Relaxed surfaces of TiHf2B4Au2 (Immm)

Miller indices refer to the conventional cell with roughly a = 3.1 Å, b = 3.4 Å, c = 21.0 Å. A slab's termination, or an adsorbate's site, needn't be the most stable one. Unless it was free, the lattice is the bulk crystal's, which may come from another functional.

A (001) slab (4 Au, 8 B, 4 Hf and 2 Ti atoms), relaxed in r2SCAN:
18
Lattice="3.1463 0 0 0 3.4708 0 0 0 33.5361" pbc="T T F"
Au 1.573 0 7.295
Hf 0 1.735 9.063
B 1.573 0 10.039
B 0 0 10.84
Ti 1.573 1.735 11.717
B 0 0 12.611
B 1.573 0 13.443
Hf 0 1.735 14.326
Au 1.573 0 15.974
Au 0 1.735 17.562
Hf 1.573 0 19.21
B 0 1.735 20.093
B 1.573 1.735 20.925
Ti 0 0 21.819
B 1.573 1.735 22.697
B 0 1.735 23.497
Hf 1.573 0 24.473
Au 0 1.735 26.241
